Relaxed structures: P63/mmc MnTe(10-12) on Pmc21 AlGaN2(010) [wurtzite (10-10)]

2 cells of MnTe(10-12) on 5 of AlGaN2(010), with [1-210] along [201]; the film is strained by +2.0% and −1.8% in the plane and +0.0% along its normal. The learned potential PET-MAD placed the film on the substrate, for up to three pairs of terminations. DFT then relaxed up to 6 Å on each side of the interface, with the rest of the substrate held and the rest of the film rigid, and the same atoms of each slab alone.

The interface (40 Al, 40 Ga, 40 Mn, 80 N and 40 Te atoms), relaxed in r2SCAN+rVV10:
240
Lattice="-6.2829 5.0877 0 -3.1415 -10.1755 0 0 0 60.48" pbc="T T F"
N -3.141 -8.211 7.69
N -6.283 -3.123 7.69
N -3.141 -3.123 7.69
N -6.283 1.965 7.69
N -3.141 1.965 7.69
Ga -3.142 -10.006 7.903
Ga -6.283 -4.918 7.903
Ga -3.142 -4.918 7.903
Ga -6.283 0.17 7.903
Ga -3.142 0.17 7.903
Al -4.711 -7.644 8.452
Al -7.853 -2.557 8.452
Al -4.711 -2.557 8.452
Al -1.57 -2.557 8.452
Al -4.711 2.531 8.452
N -7.853 -5.753 8.559
N -4.712 -5.753 8.559
N -7.853 -0.666 8.559
N -4.712 -0.666 8.559
N -1.57 -0.666 8.559
N -4.713 -8.281 10.294
N -7.854 -3.193 10.294
N -4.713 -3.193 10.294
N -1.571 -3.193 10.294
N -4.713 1.895 10.294
Al -7.854 -5.076 10.378
Al -4.712 -5.076 10.378
Al -1.571 -5.076 10.378
Al -4.712 0.012 10.378
Al -1.571 0.012 10.378
Ga -3.142 -7.645 11.222
N -6.283 -5.677 11.203
N -3.142 -5.677 11.203
Ga -6.283 -2.557 11.222
Ga -3.142 -2.557 11.222
N -6.283 -0.589 11.203
N -3.142 -0.589 11.203
Ga -6.283 2.53 11.222
Ga -3.142 2.53 11.222
N -6.283 4.499 11.203
Ga -3.142 -10.173 13.061
N -3.142 -8.212 13.09
Ga -6.283 -5.086 13.061
Ga -3.142 -5.086 13.061
N -6.283 -3.124 13.09
N -3.142 -3.124 13.09
Ga -6.283 0.002 13.061
Ga -3.141 0.002 13.061
N -6.283 1.963 13.09
N -3.142 1.963 13.09
Al -4.712 -7.631 13.962
N -7.854 -5.743 14
N -4.712 -5.743 14
Al -7.854 -2.544 13.962
Al -4.712 -2.544 13.962
Al -1.571 -2.544 13.962
N -7.854 -0.655 14
N -4.712 -0.655 14
N -1.571 -0.655 14
Al -4.712 2.544 13.962
N -4.712 -8.287 15.727
N -7.854 -3.199 15.727
N -4.712 -3.199 15.727
N -1.571 -3.199 15.727
N -4.712 1.889 15.727
Al -7.854 -5.088 15.765
Al -4.712 -5.088 15.765
Al -1.571 -5.088 15.765
Al -4.712 0 15.765
Al -1.571 0 15.765
N -6.283 -5.668 16.637
N -3.141 -5.668 16.637
N -6.283 -0.58 16.637
N -3.142 -0.58 16.637
N -6.283 4.507 16.637
Ga -6.283 -7.629 16.666
Ga -3.141 -7.629 16.666
Ga -6.283 -2.542 16.666
Ga -3.142 -2.542 16.666
Ga -6.283 2.546 16.666
Ga -3.142 -10.173 18.496
N -3.142 -8.212 18.525
Ga -6.283 -5.086 18.496
Ga -3.142 -5.086 18.496
N -6.283 -3.124 18.525
N -3.142 -3.124 18.525
Ga -6.283 0.002 18.496
Ga -3.141 0.002 18.496
N -6.283 1.963 18.525
N -3.142 1.963 18.525
Al -4.712 -7.631 19.397
N -7.854 -5.743 19.435
N -4.712 -5.743 19.435
Al -7.854 -2.544 19.397
Al -4.712 -2.544 19.397
Al -1.571 -2.544 19.397
N -7.854 -0.655 19.435
N -4.712 -0.655 19.435
N -1.571 -0.655 19.435
Al -4.712 2.544 19.397
N -4.712 -8.287 21.163
Al -7.854 -5.088 21.2
Al -4.712 -5.088 21.2
Al -1.571 -5.088 21.2
N -7.854 -3.199 21.163
N -4.712 -3.199 21.163
N -1.571 -3.199 21.163
Al -4.712 0 21.2
Al -1.571 0 21.2
N -4.712 1.889 21.163
Ga -6.283 -7.629 22.101
Ga -3.141 -7.629 22.101
N -6.283 -5.668 22.072
N -3.141 -5.668 22.072
Ga -6.283 -2.542 22.101
Ga -3.142 -2.542 22.101
N -6.283 -0.58 22.072
N -3.142 -0.58 22.072
Ga -6.283 2.546 22.101
N -6.283 4.507 22.072
Ga -9.417 -5.085 23.934
Ga -6.289 -5.093 23.933
Ga -3.143 -5.095 23.941
N -3.147 -3.134 23.94
Ga -6.288 -0.001 23.925
Ga -3.149 0.005 23.927
N -6.281 1.962 23.941
N -3.135 -8.215 23.966
N -6.295 -3.135 23.954
N -3.137 1.963 23.968
Al -4.702 -7.629 24.833
Al -7.85 -2.552 24.848
Al -4.716 -2.551 24.806
Al -1.579 -2.534 24.79
Al -4.719 2.549 24.817
N -7.854 -5.734 24.893
N -4.724 -5.749 24.866
N -7.847 -0.667 24.865
N -4.717 -0.662 24.852
N -1.575 -0.642 24.851
N -1.56 -3.198 26.518
N -4.66 -8.287 26.631
N -4.739 -3.217 26.551
Al -7.834 0.01 26.637
Al -4.75 -0.049 26.636
Al -1.549 -0.015 26.63
N -4.736 1.846 26.575
Al -7.855 -5.113 26.704
Al -4.747 -5.103 26.652
N -7.862 -3.205 26.671
N -6.295 -5.784 27.546
N -3.149 -5.579 27.457
Ga -6.252 -2.546 27.5
N -6.287 -0.63 27.531
N -3.144 -0.631 27.458
Ga -3.152 2.475 27.477
Ga -6.305 2.552 27.455
N -6.296 4.489 27.485
Ga -3.122 -7.496 27.551
Ga -3.134 -2.613 27.563
Mn -3.124 -4.501 29.242
Te -3.164 0.463 29.378
Mn -6.333 4.831 29.442
Mn -6.619 -5.738 29.556
Mn -6.112 -0.497 29.601
Te -7.104 2.016 29.891
Te -5.48 -3.307 30.078
Te -2.714 -6.928 30.328
Te -6.394 -7.462 31.82
Te -0.083 0.016 32.106
Mn -4.331 -5.448 32.338
Mn -7.514 -2.82 32.43
Mn -2.865 -0.206 32.503
Mn -6.015 2.35 32.512
Te -5.716 -0.481 32.738
Te -2.695 -3.11 32.879
Te -3.002 -6.789 34.422
Te -6.139 -4.267 34.362
Mn -5.877 -7.055 34.841
Mn -9.018 -4.511 34.841
Mn -4.305 -1.968 34.841
Mn -7.447 0.575 34.841
Te -2.456 0.278 35.238
Te -5.598 2.822 35.238
Te -2.889 -3.426 36.858
Te -6.03 -0.882 36.858
Mn -2.609 -6.265 37.255
Mn -5.75 -3.721 37.255
Mn -1.038 -1.179 37.255
Mn -4.179 1.365 37.255
Te -5.471 -6.564 37.653
Te -8.613 -4.02 37.653
Te -2.763 -0.092 39.273
Te -5.904 2.452 39.273
Mn -4.053 -8.021 39.67
Mn -7.194 -5.477 39.67
Mn -2.483 -2.932 39.67
Mn -5.624 -0.388 39.67
Te -2.204 -5.774 40.067
Te -5.345 -3.231 40.067
Te -5.777 -6.934 41.687
Te -8.919 -4.391 41.687
Mn -3.926 -4.688 42.084
Mn -7.068 -2.144 42.084
Mn -2.356 0.401 42.085
Mn -5.498 2.945 42.085
Te -2.077 -2.441 42.482
Te -5.219 0.103 42.482
Te -2.51 -6.145 44.102
Te -5.651 -3.601 44.102
Mn -5.371 -6.441 44.499
Mn -8.513 -3.897 44.499
Mn -3.8 -1.354 44.499
Mn -6.941 1.19 44.499
Te -1.951 0.892 44.896
Te -5.092 3.436 44.896
Te -2.383 -2.812 46.516
Te -5.525 -0.268 46.516
Mn -2.103 -5.651 46.914
Mn -5.245 -3.107 46.914
Mn -0.532 -0.565 46.914
Mn -3.673 1.979 46.914
Te -4.966 -5.95 47.311
Te -8.107 -3.406 47.311
Te -2.263 0.52 48.998
Te -5.404 3.064 48.998
Mn -3.593 -7.466 49.527
Mn -6.735 -4.922 49.527
Mn -1.932 -2.268 49.562
Mn -5.073 0.276 49.562
Te -1.732 -5.199 49.804
Te -4.873 -2.656 49.804
Te -5.326 -6.381 51.731
Mn -3.494 -4.165 51.694
Te -8.467 -3.837 51.731
Mn -6.636 -1.621 51.694
Mn -2.108 0.727 51.852
Mn -5.25 3.271 51.852
Te -1.724 -2.002 52.487
Te -4.865 0.542 52.487

The strained slab of P63/mmc MnTe(10-12) alone (40 Mn and 40 Te atoms), relaxed in r2SCAN+rVV10:
80
Lattice="-6.2829 5.0877 0 -3.1415 -10.1755 0 0 0 38.4" pbc="T T F"
Te -3.203 -0.732 7.809
Te -6.345 1.81 7.809
Mn -2.843 -3.494 8.41
Mn -5.984 -0.953 8.41
Te -2.747 -6.515 8.48
Te -5.887 -3.971 8.479
Mn -4.609 -8.776 8.562
Mn -7.751 -6.233 8.561
Te -0.041 -0.051 10.379
Te -3.183 2.494 10.38
Mn -4.436 -5.391 10.574
Mn -7.578 -2.847 10.574
Mn -2.964 -0.421 10.609
Mn -6.105 2.122 10.609
Te -2.631 -3.205 11.18
Te -5.772 -0.661 11.18
Te -3.066 -6.909 12.714
Te -6.208 -4.365 12.714
Mn -5.935 -7.213 13.186
Mn -9.077 -4.669 13.186
Mn -4.364 -2.126 13.186
Mn -7.505 0.417 13.186
Te -2.515 0.12 13.583
Te -5.656 2.664 13.583
Te -2.947 -3.584 15.203
Te -6.088 -1.04 15.203
Mn -2.667 -6.423 15.601
Mn -5.809 -3.879 15.601
Mn -1.096 -1.337 15.601
Mn -4.237 1.207 15.601
Te -5.53 -6.722 15.998
Te -8.671 -4.178 15.998
Te -2.821 -0.25 17.618
Te -5.962 2.294 17.618
Mn -4.111 -8.179 18.015
Mn -7.252 -5.635 18.015
Mn -2.541 -3.09 18.015
Mn -5.682 -0.546 18.015
Te -2.262 -5.932 18.413
Te -5.403 -3.389 18.413
Te -5.836 -7.092 20.033
Te -8.977 -4.549 20.033
Mn -3.984 -4.846 20.43
Mn -7.126 -2.302 20.43
Mn -2.414 0.243 20.43
Mn -5.556 2.787 20.43
Te -2.135 -2.599 20.827
Te -5.277 -0.055 20.827
Te -2.568 -6.303 22.447
Te -5.709 -3.759 22.447
Mn -5.429 -6.599 22.844
Mn -8.571 -4.055 22.844
Mn -3.858 -1.512 22.844
Mn -7 1.032 22.844
Te -2.009 0.734 23.242
Te -5.151 3.278 23.242
Te -2.442 -2.97 24.862
Te -5.583 -0.426 24.862
Mn -2.162 -5.809 25.259
Mn -5.303 -3.265 25.259
Mn -0.59 -0.723 25.259
Mn -3.732 1.821 25.259
Te -5.024 -6.108 25.656
Te -8.166 -3.564 25.656
Te -2.321 0.362 27.343
Te -5.463 2.906 27.343
Mn -3.651 -7.624 27.873
Mn -6.793 -5.08 27.873
Mn -1.99 -2.426 27.907
Mn -5.132 0.118 27.907
Te -1.79 -5.357 28.149
Te -4.931 -2.814 28.149
Mn -3.552 -4.323 30.039
Mn -6.694 -1.779 30.039
Te -5.384 -6.539 30.076
Te -8.525 -3.995 30.076
Mn -2.167 0.569 30.197
Mn -5.308 3.113 30.197
Te -1.782 -2.16 30.833
Te -4.923 0.384 30.833
